Relaxed point defects in Ta2Ir2SiGe (P-4m2)

Each is one defect in a periodic cell, named by the atoms that it adds and removes. Nearby atoms may have rearranged, and its site needn't be the most stable one. Unless it was free, the lattice is the bulk crystal's, which may come from another functional.

One Si vacancy (Ge8Ir16Si7Ta16, charge -3, atomic moments summing to 0.7 μB), relaxed in r2SCAN:
47
Lattice="0 8.4131 -5.953 8.4131 0 -5.953 -8.4131 0 -5.953" pbc="T T T"
Ta -0.002 8.411 -14.992
Ir -2.112 4.191 -13.354
Ir 2.107 4.183 -13.35
Ir 2.101 8.409 -13.376
Ta -2.043 2.047 -11.903
Ta 2.029 2.036 -11.903
Si -4.206 4.204 -11.902
Si 0.001 4.203 -11.887
Si 4.207 4.204 -11.902
Ta -2.108 6.31 -11.911
Ta 2.109 6.307 -11.911
Si -4.213 8.41 -11.922
Si 0.001 8.41 -11.938
Si 4.214 8.409 -11.923
Ir -4.218 6.305 -10.451
Ir 0.001 6.322 -10.458
Ir 4.223 6.309 -10.453
Ir -0.007 2.201 -10.379
Ge -2.095 2.117 -8.921
Ge 2.091 2.115 -8.926
Ta -4.208 4.204 -8.921
Ta 4.205 4.205 -8.929
Ta -0.002 4.252 -8.896
Ge -6.316 6.289 -8.923
Ge -2.107 6.302 -8.937
Ge 2.109 6.297 -8.938
Ge 6.322 6.292 -8.926
Ta -4.23 8.412 -8.949
Ta -0.002 8.411 -8.918
Ta 4.227 8.411 -8.947
Ir 2.163 8.404 -7.492
Ir -2.105 -0.001 -7.422
Ir -2.109 4.225 -7.396
Ir 2.11 4.217 -7.4
Ta -2.112 2.103 -5.958
Ta 2.106 2.098 -5.958
Si 0.001 4.204 -5.934
Ta -2.03 6.374 -5.949
Ta 2.042 6.36 -5.949
Ir -4.226 2.101 -4.501
Ir -0.003 2.087 -4.505
Ir 4.217 2.104 -4.497
Ir 0.007 6.207 -4.426
Ge -2.109 2.108 -2.987
Ge 2.108 2.102 -2.984
Ta 0 4.157 -2.944
Ir -2.166 0.003 -1.541

One interstitial Ta atom (Ge8Ir16Si8Ta17, charge +2, atomic moments summing to 0.8 μB), relaxed in r2SCAN:
49
Lattice="0 8.4131 -5.953 8.4131 0 -5.953 -8.4131 0 -5.953" pbc="T T T"
Ir -2.103 4.202 -13.37
Ir 2.102 4.244 -13.402
Ir 2.104 8.411 -13.364
Ir -2.153 8.411 -13.325
Ir 6.363 8.407 -13.323
Si -4.154 8.411 -11.951
Ta -2.097 2.114 -11.895
Si -0.016 4.221 -11.908
Ta -2.106 6.295 -11.895
Ta 2.105 6.324 -11.897
Si 0.004 8.412 -11.891
Si 4.21 8.41 -11.891
Ir 0.01 2.111 -10.453
Ir -4.205 6.302 -10.445
Ir 0.002 6.31 -10.445
Ir 4.209 6.308 -10.444
Ta -6.307 8.397 -10.413
Ge -2.103 2.11 -8.933
Ge 2.104 2.166 -8.893
Ta -4.188 4.203 -8.944
Ta -0.01 4.205 -8.942
Ta 4.221 4.203 -8.944
Ge -6.305 6.24 -8.887
Ge -2.089 6.296 -8.926
Ge 2.108 6.309 -8.948
Ge 6.304 6.297 -8.927
Ta -0.108 0.004 -8.848
Ta -4.096 8.406 -8.847
Ir 2.106 4.16 -7.454
Ir -6.308 0.007 -7.425
Ir -2.102 4.203 -7.416
Ta -6.315 2.214 -6.045
Si -4.189 4.219 -5.956
Si -0.007 4.191 -5.957
Si 4.221 4.19 -5.957
Ta 2.109 6.201 -6.04
Ta -2.108 2.114 -5.944
Ta 2.105 2.088 -5.949
Ta -2.096 6.291 -5.938
Ir -4.219 2.104 -4.502
Ir -0.002 2.103 -4.493
Ir 4.21 2.103 -4.492
Ir 0.006 6.305 -4.492
Ta 0.014 -0.001 -2.982
Ta 4.198 -0.001 -2.981
Ge -2.099 2.102 -2.979
Ge 2.105 2.103 -3.005
Ta -0.018 4.204 -2.992
Si -0.049 0.004 -0.044

One interstitial Ir atom (Ge8Ir17Si8Ta16, charge +1, atomic moments summing to 1.9 μB), loosely relaxed in r2SCAN:
49
Lattice="0 8.4131 -5.953 8.4131 0 -5.953 -8.4131 0 -5.953" pbc="T T T"
Ta -0.079 8.412 -14.83
Ir -2.103 4.206 -13.367
Ir 2.103 4.235 -13.391
Ir -6.311 8.411 -13.381
Ir 2.105 8.412 -13.365
Ta -2.096 2.108 -11.898
Si -0.002 4.214 -11.91
Ta -2.109 6.306 -11.9
Ta 2.104 6.319 -11.908
Si -0.004 8.411 -11.901
Si 4.217 8.412 -11.898
Ir 0.004 2.101 -10.447
Ir -4.205 6.306 -10.447
Ir 0 6.309 -10.447
Ir 4.207 6.31 -10.446
Ir -6.279 8.386 -10.428
Ta 4.293 0.004 -8.868
Ge -2.113 2.104 -8.927
Ge 2.107 2.149 -8.904
Ta -4.202 4.211 -8.936
Ta -0.007 4.201 -8.938
Ta 4.214 4.204 -8.935
Ge -6.313 6.25 -8.899
Ge -2.091 6.306 -8.928
Ge 2.105 6.298 -8.945
Ge 6.302 6.304 -8.926
Ta 0.011 8.412 -8.93
Ir -2.14 0 -7.389
Ir 6.352 0.001 -7.384
Ir -2.104 4.206 -7.418
Ir 2.101 4.171 -7.444
Si -4.165 0.001 -5.982
Ta 2.105 2.09 -5.956
Ta -6.309 2.179 -6.011
Si -4.201 4.213 -5.957
Si -0.004 4.192 -5.958
Si 4.211 4.196 -5.957
Ta 2.099 6.226 -6.02
Si -0.03 8.409 -5.977
Ta -2.106 2.107 -5.948
Ta -2.099 6.304 -5.947
Ir -4.202 2.111 -4.492
Ir 0.002 2.101 -4.494
Ir 4.208 2.104 -4.493
Ir -0.005 6.303 -4.497
Ta 4.198 0 -2.977
Ge -2.087 2.106 -2.973
Ge 2.107 2.109 -2.99
Ta -0.006 4.207 -2.982

One interstitial Ir atom (Ge8Ir17Si8Ta16, charge -1), loosely relaxed in r2SCAN:
49
Lattice="0 8.4131 -5.953 8.4131 0 -5.953 -8.4131 0 -5.953" pbc="T T T"
Ta 0.02 4.226 -14.876
Ge -2.075 6.33 -14.864
Ge 2.109 6.349 -14.861
Ta 0.019 8.404 -14.767
Ir -2.079 4.209 -13.357
Ir 2.135 4.282 -13.401
Ir 2.103 8.412 -13.251
Ta -2.083 2.101 -11.899
Si -4.164 4.186 -11.897
Si 0.01 4.207 -11.898
Ta -2.107 6.304 -11.885
Ta 2.116 6.309 -11.861
Si -0.017 8.41 -11.848
Ir -6.587 8.387 -10.863
Ir -4.176 2.115 -10.426
Ir 0.018 2.132 -10.425
Ir 4.22 2.134 -10.428
Ir -4.211 6.298 -10.431
Ir -0.006 6.287 -10.424
Ir 4.237 6.302 -10.429
Ta -4.185 0 -8.926
Ta 4.173 0.009 -8.896
Ge -6.297 2.125 -8.936
Ge -2.072 2.078 -8.913
Ge 2.116 2.057 -8.917
Ge 6.309 2.092 -8.91
Ta -4.18 4.221 -8.929
Ta 0.021 4.177 -8.93
Ta 4.238 4.199 -8.925
Ge -2.113 6.322 -8.915
Ge 2.114 6.281 -8.941
Ta -0.016 8.41 -8.929
Ir 2.12 8.408 -7.567
Ir 2.135 4.117 -7.454
Ir -2.121 -0.001 -7.355
Ir 6.257 0 -7.429
Ir -2.08 4.206 -7.414
Si 8.212 0.002 -6.015
Ta -6.264 2.201 -6.035
Ta 2.134 6.191 -6.048
Si -4.204 0.006 -5.95
Si 4.225 -0.001 -5.919
Ta -2.102 2.113 -5.935
Ta 2.117 2.099 -5.907
Si -4.161 4.228 -5.947
Si 0.006 4.194 -5.949
Ta -2.084 6.311 -5.95
Ir -0.003 2.121 -4.471
Ir 0.006 6.26 -4.47

One interstitial Ir atom (Ge8Ir17Si8Ta16, charge +2, atomic moments summing to 0.9 μB), relaxed in r2SCAN:
49
Lattice="0 8.4131 -5.953 8.4131 0 -5.953 -8.4131 0 -5.953" pbc="T T T"
Ta -0.093 8.387 -14.838
Ir -2.102 4.205 -13.355
Ir 2.105 4.232 -13.389
Ir 2.104 8.411 -13.415
Ir -6.308 8.41 -13.325
Ir -2.134 8.411 -13.346
Ta -2.092 2.105 -11.895
Si 0 4.209 -11.907
Ta -2.112 6.306 -11.895
Ta 2.103 6.326 -11.915
Si 0.002 8.41 -11.907
Si 4.211 8.412 -11.906
Ir 0.031 2.078 -10.447
Ir -4.233 6.331 -10.446
Ir 0.002 6.31 -10.446
Ir 4.198 6.32 -10.446
Ir -6.302 8.406 -10.44
Ge -2.101 2.101 -8.935
Ge 2.121 2.174 -8.902
Ta -4.201 4.212 -8.939
Ta -0.005 4.198 -8.94
Ta 4.218 4.214 -8.931
Ge -6.324 6.232 -8.904
Ge -2.097 6.306 -8.933
Ge 2.106 6.306 -8.935
Ge 6.29 6.296 -8.924
Ta 0.019 8.409 -8.921
Ir 6.342 0 -7.392
Ir -2.103 4.204 -7.428
Ir 2.102 4.177 -7.436
Si -4.143 0.013 -5.98
Ta -2.095 2.111 -5.951
Ta 2.107 2.083 -5.963
Ta -6.282 2.201 -6.003
Si -4.192 4.226 -5.959
Si -0.011 4.18 -5.959
Si 4.211 4.199 -5.953
Ta 2.077 6.208 -6.004
Ta -2.109 6.299 -5.951
Si -0.057 8.396 -5.982
Ir -4.185 2.125 -4.492
Ir 0.012 2.091 -4.492
Ir 4.208 2.101 -4.493
Ir -0.021 6.288 -4.495
Ta 4.192 0.001 -2.968
Ge -2.077 2.111 -2.971
Ge 2.108 2.097 -2.981
Ta -0.01 4.197 -2.979
Ta -4.111 0.023 -2.93

One interstitial Ge atom (Ge9Ir16Si8Ta16, charge -2), loosely relaxed in r2SCAN:
49
Lattice="0 8.4131 -5.953 8.4131 0 -5.953 -8.4131 0 -5.953" pbc="T T T"
Ta -0.08 8.325 -14.915
Ir -2.064 4.238 -13.413
Ir -2.145 8.376 -13.416
Ir 2.102 8.28 -13.323
Ta 2.103 2.102 -11.876
Si -0.006 4.183 -11.921
Ta -2.103 6.309 -11.946
Ta 2.103 6.269 -11.926
Ta -6.31 6.351 -11.925
Si -0.001 8.398 -11.939
Si 4.21 8.399 -11.941
Ir -0.093 2.103 -10.571
Ir -4.208 6.275 -10.497
Ir 0.003 6.348 -10.5
Ir 4.204 6.345 -10.498
Ge -2.146 2.102 -8.991
Ta -4.232 4.203 -8.96
Ta -0.081 4.297 -8.964
Ta 4.287 4.288 -8.962
Ge -6.307 6.308 -8.956
Ge -2.103 6.312 -8.995
Ge 2.106 6.307 -8.955
Ge 6.31 6.306 -8.995
Ta -4.126 8.333 -8.961
Ge -6.306 2.101 -8.924
Ge 3.319 2.103 -8.283
Ge 0.826 2.104 -8.24
Ir -2.145 4.243 -7.463
Ir -2.063 8.381 -7.46
Ir -6.311 0.024 -7.432
Ir -6.311 4.181 -7.432
Ir 2.102 4.339 -7.368
Ta -2.057 2.103 -6.059
Ta 6.269 2.103 -6.054
Si -4.197 0.02 -5.97
Si 8.407 0.021 -5.967
Si -4.197 4.183 -5.97
Si -0.001 4.22 -5.984
Si 4.209 4.218 -5.986
Ta -2.104 6.31 -5.992
Ta 2.103 2.103 -5.933
Ir -4.11 2.103 -4.627
Ir 0.006 2.103 -4.5
Ir 4.201 2.103 -4.503
Ir 0.002 6.272 -4.545
Ta 0.023 0.004 -3.007
Ta 4.182 0.002 -3.008
Ge -2.064 2.102 -3.037
Ta 0.023 4.202 -3.006

One interstitial Ge atom (Ge9Ir16Si8Ta16, charge -1, atomic moments summing to 0.7 μB), loosely relaxed in r2SCAN:
49
Lattice="0 8.4131 -5.953 8.4131 0 -5.953 -8.4131 0 -5.953" pbc="T T T"
Ta 0.051 8.319 -14.861
Ir -2.06 4.197 -13.39
Ir -2.117 8.373 -13.391
Ir 2.208 8.357 -13.377
Ta -2.046 2.103 -11.935
Si 0.044 4.187 -11.896
Ta -6.263 6.314 -11.939
Ta -2.073 6.303 -11.941
Ta 2.155 6.299 -11.934
Si -4.174 8.408 -11.938
Si 0.05 8.38 -11.909
Si 4.267 8.408 -11.932
Ir 0.035 2.096 -10.463
Ir -4.168 6.306 -10.477
Ir 4.252 6.3 -10.471
Ir 0.041 6.384 -10.54
Ge -2.217 2.091 -9.026
Ge 2.335 2.063 -9.022
Ta -4.203 4.218 -8.962
Ta 4.267 4.212 -8.958
Ta 0.018 4.368 -8.954
Ge -6.264 6.288 -8.969
Ge -2.067 6.333 -8.968
Ge 2.149 6.316 -8.964
Ge 6.353 6.294 -8.965
Ta -4.129 8.395 -8.959
Ta 4.214 8.394 -8.962
Ta -8.376 4.2 -8.946
Ge 0.078 2.188 -7.802
Ir -6.278 0.002 -7.439
Ir -6.282 4.197 -7.439
Ir -2.125 4.242 -7.435
Ir 2.181 4.229 -7.424
Ta -6.286 2.099 -5.998
Ta -2.058 2.097 -5.999
Ta 2.138 2.085 -5.994
Si -4.175 4.2 -5.981
Si 4.252 4.204 -5.982
Ta -2.069 6.315 -5.978
Si -8.369 0.009 -5.945
Si 0.046 4.255 -5.932
Ir -4.128 2.1 -4.561
Ir 0.041 6.271 -4.552
Ir 0.042 2.103 -4.496
Ir 4.214 2.104 -4.544
Ta 0.046 0.009 -3.002
Ge -2.056 2.101 -3.01
Ge 2.14 2.098 -3.004
Ir -2.052 0.007 -1.481

One interstitial Si atom (Ge8Ir16Si9Ta16, charge -2), loosely relaxed in r2SCAN:
49
Lattice="0 8.4131 -5.953 8.4131 0 -5.953 -8.4131 0 -5.953" pbc="T T T"
Ge -2.089 6.31 -14.879
Ge 2.089 6.31 -14.879
Ta -0.002 4.167 -14.794
Ir -6.172 8.411 -13.398
Ir 6.17 8.411 -13.397
Ir -2.139 4.25 -13.334
Ir 2.135 4.251 -13.335
Si -0.002 1.103 -12.461
Ta -2.168 2.194 -11.89
Ta 2.163 2.194 -11.893
Si -4.203 4.206 -11.86
Si 4.202 4.205 -11.86
Si 0 4.253 -11.858
Ta 6.236 6.217 -11.886
Ta -2.1 6.337 -11.883
Ta 2.097 6.337 -11.883
Ir -4.179 6.319 -10.406
Ir -0.001 6.319 -10.438
Ir 4.175 6.319 -10.405
Ir -0.001 2.239 -10.323
Ta -0.001 0.003 -8.974
Ta -4.178 0.002 -8.912
Ta 4.175 0.002 -8.913
Ge -6.304 2.109 -8.893
Ge -2.091 2.107 -8.922
Ge 2.091 2.107 -8.922
Ge 6.303 2.107 -8.894
Ta -4.21 4.208 -8.907
Ta 4.206 4.208 -8.906
Ge -2.111 6.303 -8.897
Ge 2.11 6.301 -8.896
Ta 0 8.412 -8.918
Ta -0.002 4.26 -8.829
Ir -2.073 0.001 -7.408
Ir 2.071 0.001 -7.408
Ir -2.146 4.163 -7.378
Ir 2.142 4.163 -7.378
Si -0.002 7.229 -6.58
Si 0 0 -5.956
Si -4.204 0.001 -5.93
Si 4.205 0.001 -5.931
Ta -2.102 2.077 -5.927
Ta 2.099 2.077 -5.926
Si 0 4.157 -5.906
Ta 2.173 6.218 -5.936
Ir -4.183 2.098 -4.456
Ir -0.001 2.099 -4.483
Ir 4.18 2.098 -4.455
Ir -0.001 6.185 -4.384

Ta in place of one Ge atom (Ge7Ir16Si8Ta17, charge -1, atomic moments summing to 1.6 μB), loosely relaxed in r2SCAN:
48
Lattice="0 8.4131 -5.953 8.4131 0 -5.953 -8.4131 0 -5.953" pbc="T T T"
Ge 2.106 6.301 -14.866
Ta -0.005 8.404 -14.885
Ir -2.103 4.204 -13.37
Ir 2.104 4.203 -13.378
Ir -6.309 8.407 -13.378
Ir -2.102 8.407 -13.37
Ir 6.31 8.407 -13.37
Ir 2.104 8.383 -13.34
Si -4.21 4.218 -11.898
Si -0.014 4.196 -11.918
Ta -6.309 6.34 -11.881
Ta -2.102 6.306 -11.908
Ta 2.104 6.273 -11.882
Si 0.008 8.393 -11.899
Si 4.204 8.392 -11.899
Ir -0.025 2.1 -10.477
Ir -4.204 6.307 -10.447
Ir 0 6.306 -10.447
Ir 4.209 6.306 -10.447
Ge -2.103 2.097 -8.95
Ta 2.104 2.1 -8.932
Ta -4.206 4.203 -8.932
Ta -0.005 4.208 -8.932
Ta 4.213 4.209 -8.932
Ge -2.1 6.303 -8.933
Ge 2.106 6.307 -8.913
Ge 6.313 6.303 -8.933
Ta -4.2 8.403 -8.932
Ta 0.001 8.409 -8.932
Ta 4.207 8.409 -8.932
Ir -2.102 4.204 -7.417
Ir 2.104 4.229 -7.386
Si -4.188 0 -5.965
Ta -6.309 2.099 -5.979
Ta -2.069 2.099 -5.982
Ta 6.277 2.099 -5.983
Si -4.188 4.197 -5.964
Ta -2.102 6.306 -5.956
Ta 2.104 2.099 -5.932
Si 0.008 4.218 -5.946
Ir -4.18 2.1 -4.524
Ir 0 2.1 -4.486
Ir 4.209 2.1 -4.486
Ir 0 6.307 -4.494
Ge -2.098 2.098 -2.997
Ge 2.106 2.096 -2.98
Ta 0.001 4.203 -2.979
Si -0.014 0.001 -0.012

Ta in place of one Ge atom (Ge7Ir16Si8Ta17, charge -3), loosely relaxed in r2SCAN:
48
Lattice="0 8.4131 -5.953 8.4131 0 -5.953 -8.4131 0 -5.953" pbc="T T T"
Ge 2.106 6.298 -14.855
Ir -2.114 4.205 -13.377
Ir 2.104 4.192 -13.375
Ir -2.091 8.406 -13.379
Ir 6.299 8.406 -13.378
Ir 2.104 8.323 -13.285
Ta 2.105 2.1 -11.881
Si -4.215 4.229 -11.894
Si -0.025 4.19 -11.923
Ta -2.102 6.307 -11.909
Ta 2.104 6.251 -11.863
Ta -6.309 6.362 -11.862
Si 0.013 8.382 -11.895
Si 4.199 8.381 -11.896
Ir -0.088 2.1 -10.532
Ir -4.204 6.317 -10.439
Ir -0.001 6.296 -10.439
Ir 4.21 6.295 -10.439
Ge -2.109 2.098 -8.962
Ta 0.04 0.037 -8.931
Ta 4.168 0.037 -8.933
Ta 2.105 2.099 -8.934
Ta -4.206 4.204 -8.931
Ta 0.04 4.162 -8.932
Ta 4.168 4.162 -8.933
Ge -2.101 6.304 -8.934
Ge 2.106 6.312 -8.901
Ge 6.313 6.302 -8.934
Ta 0 8.409 -8.932
Ta 4.207 8.408 -8.931
Ir -6.31 0.006 -7.421
Ir -2.091 4.206 -7.425
Ir 2.104 4.288 -7.333
Si -4.177 0.005 -5.969
Si 8.388 0.006 -5.97
Ta -2.046 2.099 -6.001
Ta 2.103 2.099 -5.979
Ta 6.254 2.099 -6.002
Si -4.178 4.191 -5.969
Ta -2.103 6.306 -5.956
Si 0.014 4.229 -5.941
Ir -4.115 2.099 -4.58
Ir 0.012 2.1 -4.487
Ir 4.197 2.1 -4.487
Ir -0.001 6.317 -4.486
Ge -2.093 2.098 -3.008
Ge 2.106 2.096 -2.978
Ta 0 4.204 -2.978

Ta in place of one Ge atom (Ge7Ir16Si8Ta17, charge -2, atomic moments summing to 0.8 μB), loosely relaxed in r2SCAN:
48
Lattice="0 8.4131 -5.953 8.4131 0 -5.953 -8.4131 0 -5.953" pbc="T T T"
Ge 2.107 6.31 -14.857
Ir -2.113 4.204 -13.376
Ir 2.104 4.206 -13.385
Ir -6.309 8.405 -13.385
Ir -2.092 8.407 -13.376
Ir 6.3 8.407 -13.376
Ir 2.104 8.365 -13.292
Si -4.21 4.226 -11.895
Si -0.021 4.196 -11.922
Ta -6.309 6.349 -11.869
Ta -2.102 6.306 -11.909
Ta 2.104 6.263 -11.87
Si 0.008 8.385 -11.896
Si 4.204 8.385 -11.896
Ir -0.042 2.099 -10.524
Ir -4.204 6.317 -10.441
Ir -0.001 6.296 -10.441
Ir 4.209 6.296 -10.441
Ge -2.096 2.098 -8.96
Ta 0.028 0.024 -8.931
Ta 4.18 0.024 -8.932
Ta 2.105 2.099 -8.932
Ta -4.2 4.208 -8.931
Ta 0.029 4.175 -8.932
Ta 4.18 4.176 -8.933
Ta 8.409 4.208 -8.932
Ge -2.101 6.303 -8.933
Ge 2.106 6.3 -8.904
Ge 6.313 6.303 -8.933
Ta -0.005 8.403 -8.932
Ta 4.213 8.404 -8.932
Ir -2.092 4.204 -7.423
Ir 2.104 4.246 -7.339
Si -4.181 0 -5.968
Ta -6.308 2.099 -5.988
Ta -2.06 2.099 -5.994
Ta 6.268 2.099 -5.995
Si -4.181 4.197 -5.968
Ta -2.102 6.306 -5.956
Ta 2.104 2.099 -5.923
Si 0.008 4.225 -5.942
Ir -4.161 2.1 -4.572
Ir -0.003 2.1 -4.478
Ir 4.212 2.1 -4.478
Ir 0 6.317 -4.488
Ge -2.106 2.098 -3.006
Ge 2.107 2.096 -2.98
Si -0.022 0.001 -0.016

Ta in place of one Si atom (Ge8Ir16Si7Ta17, charge -1, atomic moments summing to 1.5 μB), loosely relaxed in r2SCAN:
48
Lattice="0 8.4131 -5.953 8.4131 0 -5.953 -8.4131 0 -5.953" pbc="T T T"
Ge 2.091 6.29 -14.868
Ta -0.008 8.412 -14.853
Ta 4.156 8.412 -14.911
Ta -0.007 4.164 -14.845
Ir -2.115 4.203 -13.361
Ir 2.1 4.203 -13.361
Ir -6.259 8.411 -13.404
Ir -2.107 8.412 -13.356
Ir 2.092 8.412 -13.356
Ir 6.243 8.412 -13.403
Ta 2.107 2.114 -11.902
Si -0.005 4.213 -11.881
Si 4.201 4.204 -11.902
Ta -2.11 6.309 -11.901
Ta 2.096 6.308 -11.902
Ta 6.291 6.297 -11.901
Si -4.204 8.411 -11.921
Si -0.005 8.411 -11.901
Si 4.192 8.411 -11.921
Ta 8.406 8.412 -11.901
Ir -0.007 2.161 -10.398
Ir -4.216 6.305 -10.442
Ir -0.007 6.313 -10.446
Ir 4.202 6.305 -10.442
Ta 4.241 8.412 -8.957
Ge -2.104 2.119 -8.913
Ge 2.091 2.119 -8.914
Ge 6.285 2.095 -8.935
Ta -4.214 4.206 -8.925
Ta -0.007 4.248 -8.891
Ta 4.199 4.206 -8.925
Ge -2.129 6.313 -8.935
Ge 2.117 6.313 -8.935
Ge 6.309 6.29 -8.914
Ta -0.008 8.412 -8.949
Ir -2.115 4.207 -7.408
Ir 2.101 4.207 -7.408
Ta -2.111 2.102 -5.948
Ta 2.096 2.103 -5.948
Ta 6.291 2.114 -5.948
Si -0.005 4.196 -5.929
Si 4.201 4.205 -5.949
Ta 2.108 6.297 -5.948
Ir -4.216 2.107 -4.489
Ir -0.007 2.099 -4.493
Ir 4.202 2.107 -4.489
Ir -0.007 6.25 -4.445
Ge 2.116 2.094 -2.982

Ta in place of one Si atom (Ge8Ir16Si7Ta17, charge -3), loosely relaxed in r2SCAN:
48
Lattice="0 8.4131 -5.953 8.4131 0 -5.953 -8.4131 0 -5.953" pbc="T T T"
Ta -0.001 8.411 -14.922
Ir -6.182 8.411 -13.46
Ir 6.184 8.411 -13.458
Ir -2.108 4.197 -13.363
Ir 2.107 4.197 -13.363
Ir -2.085 8.412 -13.372
Ir 2.085 8.412 -13.372
Si 0.002 4.219 -11.879
Ta -2.101 6.311 -11.913
Ta 2.101 6.311 -11.912
Si -4.191 8.411 -11.944
Si 0.002 8.411 -11.911
Si 4.194 8.411 -11.946
Ir -4.215 6.305 -10.461
Ir 0 6.327 -10.452
Ir 4.216 6.305 -10.461
Ir 0.001 2.228 -10.366
Ta -4.268 8.412 -8.987
Ge -2.094 2.128 -8.922
Ge 2.098 2.128 -8.922
Ta -8.413 4.144 -8.885
Ta -4.207 4.205 -8.935
Ta 4.207 4.206 -8.935
Ta 0 4.267 -8.884
Ge -6.314 6.281 -8.923
Ge -2.128 6.314 -8.95
Ge 2.131 6.313 -8.949
Ge 6.318 6.282 -8.923
Ir -2.108 4.214 -7.41
Ir 2.107 4.214 -7.41
Ta -6.337 2.074 -5.961
Ta -2.101 2.101 -5.959
Ta 2.101 2.1 -5.958
Ta 6.338 2.074 -5.959
Si -4.205 4.205 -5.959
Si 4.208 4.205 -5.958
Ta -2.075 6.336 -5.958
Ta 2.076 6.336 -5.959
Ta 0.001 8.412 -5.959
Si 0.002 4.19 -5.927
Ir -4.215 2.107 -4.508
Ir 0 2.084 -4.498
Ir 4.216 2.107 -4.508
Ir 0.001 6.181 -4.411
Ta 4.268 -0.001 -3.034
Ge -2.128 2.093 -2.996
Ge 2.131 2.094 -2.996
Ta 0.002 -0.001 -2.949

Ta in place of one Si atom (Ge8Ir16Si7Ta17, charge -2, atomic moments summing to 0.8 μB), loosely relaxed in r2SCAN:
48
Lattice="0 8.4131 -5.953 8.4131 0 -5.953 -8.4131 0 -5.953" pbc="T T T"
Ta 0 8.411 -14.86
Ta 0 4.156 -14.844
Ir -2.107 4.195 -13.364
Ir 2.107 4.195 -13.365
Ir -2.1 8.412 -13.362
Ir 2.101 8.412 -13.361
Si 0.002 4.207 -11.88
Ta -2.107 6.304 -11.913
Ta 2.108 6.305 -11.912
Si -4.202 8.411 -11.943
Si 0.002 8.411 -11.911
Si 4.205 8.411 -11.944
Ir -4.216 6.306 -10.46
Ir 0 6.311 -10.463
Ir 4.217 6.306 -10.46
Ir 0.002 2.18 -10.366
Ge -2.126 6.31 -8.951
Ta -4.256 8.412 -8.981
Ta 4.256 8.412 -8.98
Ge -2.099 2.126 -8.921
Ge 2.103 2.126 -8.92
Ta -4.207 4.206 -8.935
Ta 4.207 4.206 -8.935
Ta 0 4.255 -8.89
Ge -6.31 6.283 -8.921
Ge 2.129 6.309 -8.95
Ge 6.313 6.283 -8.921
Ir -2.18 8.411 -7.505
Ir 2.182 8.412 -7.506
Ir -2.107 4.216 -7.411
Ir 2.106 4.216 -7.411
Ta -6.328 2.083 -5.96
Ta -2.108 2.107 -5.959
Ta 2.108 2.107 -5.958
Ta 6.33 2.083 -5.959
Si -4.205 4.205 -5.958
Si 4.208 4.205 -5.958
Ta -2.084 6.327 -5.958
Ta 2.085 6.327 -5.959
Ta 0.001 8.411 -5.959
Si 0.002 4.202 -5.928
Ir -4.216 2.106 -4.507
Ir 0 2.1 -4.51
Ir 4.218 2.106 -4.507
Ir 0.001 6.23 -4.412
Ta 0.001 -0.001 -3.011
Ge -2.126 2.098 -2.998
Ge 2.129 2.099 -2.997

Ir in place of one Ta atom (Ge8Ir17Si8Ta15, charge +4), loosely relaxed in r2SCAN:
48
Lattice="0 8.4131 -5.953 8.4131 0 -5.953 -8.4131 0 -5.953" pbc="T T T"
Ir 0.03 6.345 -16.344
Ir -2.019 8.412 -13.377
Ir 1.961 8.411 -13.443
Ir 6.241 8.412 -13.392
Ir -2.066 4.203 -13.332
Ir 2.117 4.187 -13.347
Si 4.099 8.411 -11.98
Ta 2.137 2.112 -11.879
Si 0.024 4.159 -11.858
Ta -6.278 6.299 -11.879
Ta -2.064 6.317 -11.88
Ta 2.045 6.306 -11.933
Ta 6.266 6.334 -11.907
Si -4.133 8.411 -11.924
Si -0.001 8.412 -11.827
Ir -4.181 6.313 -10.459
Ir 4.164 6.332 -10.486
Ir 0.033 2.067 -10.391
Ir 0.005 6.291 -10.408
Ir -1.261 0 -9.888
Ta 4.195 8.412 -8.969
Ge -6.302 2.09 -8.916
Ge 6.307 2.113 -8.918
Ge -2.183 2.208 -8.886
Ge 2.163 2.152 -8.921
Ta -8.373 4.207 -8.915
Ta -4.21 4.205 -8.94
Ta 0.04 4.203 -8.915
Ta 4.204 4.208 -8.939
Ge 6.231 6.203 -8.885
Ge -6.252 6.259 -8.922
Ge -2.106 6.295 -8.919
Ge 2.111 6.319 -8.915
Ir -6.295 -0.001 -7.385
Ir -2.067 4.207 -7.381
Ir 2.118 4.225 -7.394
Si 0.029 8.412 -6.094
Ta 2.044 2.105 -5.981
Ta 6.266 2.076 -5.953
Si -4.195 4.207 -5.958
Si 4.217 4.202 -5.957
Ta -2.064 2.094 -5.928
Si 0.023 4.251 -5.905
Ir -4.18 2.099 -4.506
Ir 0.005 2.121 -4.456
Ir 4.164 2.08 -4.534
Ta -4.269 -0.001 -3.023
Ta -0.021 -0.001 -2.974

Ir in place of one Ta atom (Ge8Ir17Si8Ta15, charge -4), relaxed in r2SCAN:
48
Lattice="0 8.4131 -5.953 8.4131 0 -5.953 -8.4131 0 -5.953" pbc="T T T"
Ir -1.322 8.409 -15.717
Ge 2.004 6.404 -14.866
Ir 2.113 4.207 -13.374
Ir -6.295 8.412 -13.369
Ir -2.1 4.21 -13.349
Si 0.027 8.411 -11.968
Si 0.002 0.003 -11.868
Si -4.205 4.216 -11.908
Si 0.007 4.22 -11.913
Ta -6.305 6.317 -11.905
Ta -2.097 6.334 -11.868
Ta 2.085 6.311 -11.912
Ta 6.289 6.339 -11.913
Si -4.213 8.411 -11.904
Si 4.198 8.411 -11.917
Ir 0.019 2.224 -10.534
Ir 4.183 6.275 -10.463
Ir 4.195 2.115 -10.431
Ir -4.219 6.297 -10.431
Ir 0.003 6.315 -10.415
Ge -2.051 2.218 -8.96
Ge 6.36 6.189 -8.957
Ta 4.171 -0.001 -8.939
Ge 2.004 2.005 -8.914
Ge -6.288 2.084 -8.924
Ge 6.309 2.113 -8.918
Ta -8.383 4.207 -8.933
Ta -4.224 4.217 -8.93
Ta 0.029 4.203 -8.932
Ta 4.19 4.196 -8.93
Ge -2.105 6.296 -8.918
Ge 2.126 6.324 -8.924
Ir -2.12 8.412 -7.453
Ir -2.101 4.201 -7.399
Ir 2.113 4.203 -7.422
Ir -2.181 0 -7.257
Ir 2.214 0 -7.319
Ta -6.305 2.094 -5.952
Ta 2.084 2.101 -5.959
Ta 6.286 2.073 -5.962
Si -4.204 4.193 -5.955
Si 0.007 4.189 -5.961
Ta -2.097 2.078 -5.916
Ir 0.02 6.185 -4.582
Ir 0.003 2.096 -4.463
Ir 4.182 2.138 -4.51
Ta 0.004 -0.001 -2.967
Ta 4.307 0 -3.05
